Relaxed structures: GaN/Al0.875Ga0.125N on Al0.1875Ga0.8125N(0001)

Each layer is strained to the substrate's lattice, and an alloy is one quasirandom cell.

A superlattice of the two layers (Al22Ga26N48), relaxed in r2SCAN:
96
Lattice="6.334 0 0 -3.167 5.4854 0 0 0 30.4289" pbc="T T T"
N 1.584 0.913 0.639
N 4.751 0.914 0.634
N -0.001 3.657 0.638
N 3.168 3.657 0.638
Ga -0.001 1.828 1.284
Ga 3.168 1.828 1.284
Ga -1.583 4.571 1.287
Ga 1.583 4.572 1.284
N 0 1.829 3.245
N 3.167 1.828 3.245
N -1.583 4.571 3.247
N 1.584 4.571 3.245
Ga 1.584 0.915 3.881
Ga 4.751 0.914 3.881
Ga 0 3.657 3.881
Ga 3.167 3.657 3.881
N 1.584 0.914 5.843
N 4.75 0.914 5.843
N 0 3.657 5.843
N 3.167 3.657 5.843
Ga 0 1.828 6.479
Ga 3.167 1.829 6.479
Ga -1.583 4.571 6.478
Ga 1.584 4.571 6.479
N 0 1.829 8.44
N 3.167 1.829 8.44
N -1.583 4.571 8.44
N 1.584 4.571 8.44
Ga 1.584 0.914 9.075
Ga 4.751 0.914 9.075
Ga 0 3.657 9.075
Ga 3.167 3.657 9.075
N 1.584 0.914 11.036
N 4.751 0.914 11.036
N 0 3.657 11.036
N 3.167 3.657 11.036
Ga 0 1.829 11.671
Ga 3.167 1.829 11.671
Ga -1.583 4.571 11.672
Ga 1.584 4.571 11.671
N 0 1.829 13.632
N 3.168 1.829 13.632
N -1.583 4.571 13.632
N 1.584 4.571 13.632
Ga 1.584 0.914 14.269
Ga 4.751 0.914 14.27
Ga 0 3.657 14.271
Ga 3.167 3.657 14.271
N 1.583 0.914 16.234
N 4.75 0.914 16.239
N 0.001 3.657 16.238
N 3.166 3.657 16.238
Al 0.001 1.827 16.798
Al 3.166 1.827 16.798
Al -1.584 4.572 16.796
Al 1.583 4.572 16.802
N 0.002 1.827 18.689
N 3.165 1.827 18.689
N -1.584 4.574 18.685
N 1.583 4.571 18.696
Al 1.583 0.913 19.266
Al 4.75 0.917 19.261
Al -0.004 3.656 19.257
Al 3.171 3.656 19.257
N -0.038 3.638 21.145
N 3.205 3.638 21.145
N 1.583 0.911 21.163
N 4.75 0.955 21.152
Al 0.003 1.83 21.736
Al 3.163 1.83 21.736
Al -1.584 4.571 21.745
Ga 1.583 4.568 21.742
N 0.036 1.85 23.63
N 3.131 1.85 23.63
N -1.584 4.571 23.65
N 1.583 4.531 23.69
Al 1.583 0.914 24.228
Ga 4.75 0.923 24.242
Al -0.007 3.654 24.239
Al 3.174 3.654 24.239
N 1.583 0.914 26.127
N -0.003 3.654 26.134
N 3.17 3.654 26.134
N 4.75 0.917 26.192
Al 0.006 1.831 26.72
Al 3.161 1.831 26.72
Al -1.584 4.572 26.709
Al 1.583 4.564 26.713
N 0.004 1.83 28.608
N 3.163 1.83 28.608
N -1.584 4.572 28.602
N 1.583 4.567 28.604
Al 1.583 0.913 29.179
Al 4.75 0.913 29.169
Al 0 3.657 29.176
Al 3.167 3.657 29.176

A superlattice of the two layers (Al21Ga27N48), relaxed in r2SCAN:
96
Lattice="6.334 0 0 -3.167 5.4854 0 0 0 30.4289" pbc="T T T"
N 0 1.828 0.632
N 3.167 1.828 0.632
N -1.584 4.571 0.633
N 1.583 4.571 0.691
Ga 1.583 0.914 1.282
Ga 4.75 0.923 1.293
Ga -0.007 3.652 1.293
Ga 3.174 3.652 1.293
N 1.583 0.914 3.244
N 4.751 0.917 3.251
N -0.003 3.655 3.251
N 3.17 3.655 3.251
Ga 0.001 1.828 3.886
Ga 3.166 1.828 3.886
Ga -1.583 4.572 3.886
Ga 1.584 4.571 3.88
N 0.001 1.828 5.845
N 3.166 1.828 5.845
N -1.583 4.572 5.845
N 1.584 4.571 5.841
Ga 1.584 0.914 6.481
Ga 4.751 0.914 6.478
Ga 0 3.657 6.478
Ga 3.167 3.657 6.478
N 1.584 0.914 8.44
N 4.751 0.914 8.438
N 0 3.657 8.438
N 3.167 3.657 8.438
Ga 0 1.829 9.073
Ga 3.167 1.829 9.073
Ga -1.583 4.571 9.073
Ga 1.584 4.571 9.073
N 0 1.829 11.032
N 3.168 1.829 11.032
N -1.583 4.571 11.033
N 1.584 4.571 11.033
Ga 1.584 0.914 11.665
Ga 4.751 0.914 11.667
Ga 0 3.657 11.667
Ga 3.167 3.657 11.667
N 1.584 0.915 13.622
N 4.751 0.914 13.627
N 0.001 3.657 13.627
N 3.166 3.657 13.627
Ga 0.001 1.828 14.262
Ga 3.166 1.828 14.262
Ga -1.583 4.573 14.26
Ga 1.584 4.571 14.266
N 0.002 1.827 16.226
N 3.165 1.827 16.226
N -1.583 4.574 16.222
N 1.583 4.572 16.234
Al 1.584 0.913 16.792
Al 4.751 0.918 16.788
Al -0.004 3.656 16.783
Al 3.171 3.656 16.783
N 1.583 0.911 18.689
N 4.751 0.955 18.678
N -0.038 3.638 18.67
N 3.205 3.638 18.67
Al 0.003 1.83 19.262
Al 3.163 1.83 19.262
Al -1.584 4.571 19.271
Ga 1.583 4.568 19.267
N 0.036 1.85 21.153
N 3.131 1.85 21.153
N 1.583 4.531 21.212
N -1.584 4.571 21.173
Al 1.583 0.914 21.748
Ga 4.75 0.922 21.764
Al -0.007 3.654 21.761
Al 3.174 3.654 21.761
N 1.583 0.915 23.644
N 4.75 0.917 23.712
N -0.003 3.655 23.655
N 3.17 3.655 23.655
Al 0.007 1.83 24.237
Al 3.159 1.83 24.237
Al -1.584 4.573 24.226
Al 1.583 4.564 24.235
N 0.006 1.828 26.123
N 3.161 1.828 26.123
N -1.584 4.574 26.116
N 1.583 4.567 26.127
Al 1.583 0.913 26.701
Al 4.75 0.917 26.686
Al -0.003 3.656 26.692
Al 3.17 3.656 26.692
N 1.583 0.913 28.596
N 4.75 0.955 28.574
N -0.036 3.637 28.578
N 3.203 3.637 28.578
Al 0 1.828 29.165
Al 3.167 1.828 29.165
Al -1.584 4.572 29.168
Ga 1.583 4.572 29.175
